Relaxed point defects in K2Cd3Te4 (Pm)

Each is one defect in a periodic cell, named by the atoms that it adds and removes. Nearby atoms may have rearranged, and its site needn't be the most stable one. Unless it was free, the lattice is the bulk crystal's, which may come from another functional.

One Cd vacancy (Cd23K16Te32), relaxed in r2SCAN+rVV10:
71
Lattice="5.9134 -11.3163 6.991 0 22.6326 0 1.9942 -11.3163 21.033" pbc="T T T"
K 0.102 19.882 0.191
Cd 2.757 1.474 3.428
Te 0.804 7.974 4.645
Te 0.754 3.112 4.767
Te 0.739 14.555 4.805
Te 0.82 19.459 4.781
Te 3.903 0.15 5.602
Te 4.272 -5.702 5.687
Te 3.878 11.243 5.713
Te 4.408 5.805 5.932
Cd 1.644 5.521 6.129
Cd 1.465 17.006 6.209
Cd 1.923 -1.618 6.842
Cd 1.89 9.448 6.779
Cd 1.886 13.005 6.828
Cd 1.9 1.773 6.965
K 5.878 2.862 6.999
Te 3.261 -2.388 9.239
Te 3.156 8.881 9.237
Te 3.176 13.732 9.23
Te 3.247 2.424 9.336
K 4.656 5.692 9.841
K 4.711 -5.733 9.897
Cd 1.691 11.291 9.981
Cd 1.777 0.006 10.132
Cd 1.169 3.928 10.412
Cd 1.14 7.337 10.384
Cd 1.144 15.239 10.41
Cd 1.213 -3.856 10.48
K 5.28 -11.357 10.931
K 5.547 -0.028 10.886
Te 2.323 -5.721 12.508
Te 2.34 5.661 12.49
Te 1.927 11.308 12.749
Te 2.03 0.1 12.91
K 3.919 -2.953 13.92
K 3.927 8.439 13.947
K 3.921 -8.501 13.966
K 3.945 2.973 14.054
Te 5.679 -0.06 14.926
Te 5.72 -11.328 15.09
Te 5.888 -5.708 15.383
Te 5.847 5.752 15.528
K 2.688 -5.734 16.97
K 2.834 5.864 17.37
K 3.46 -11.352 17.878
K 3.46 -0.043 17.878
Te 4.67 -8.109 18.727
Te 4.693 -3.263 18.822
Te 4.663 3.21 18.766
Te 4.869 -14.375 19.013
Cd 5.483 -5.674 20.107
Cd 5.503 5.681 20.25
Cd 5.826 -9.573 20.807
Cd 5.812 1.725 20.85
Cd 5.882 -1.794 20.878
Cd 5.989 -12.973 21.213
Te 3.732 -0.059 21.962
Te 3.813 -11.202 22.146
Te 4.016 5.648 22.582
Te 4.562 -6.125 22.728
Te 6.561 -7.986 23.136
Te 7.195 -2.485 23.28
Te 7.138 2.392 23.263
Te 7.381 -13.859 23.421
Cd 5.696 -0.065 23.986
Cd 5.232 -15.192 24.505
Cd 5.171 3.909 24.551
Cd 5.389 -4.069 24.749
K 7.661 -13.981 27.623
K 7.811 -19.904 27.885
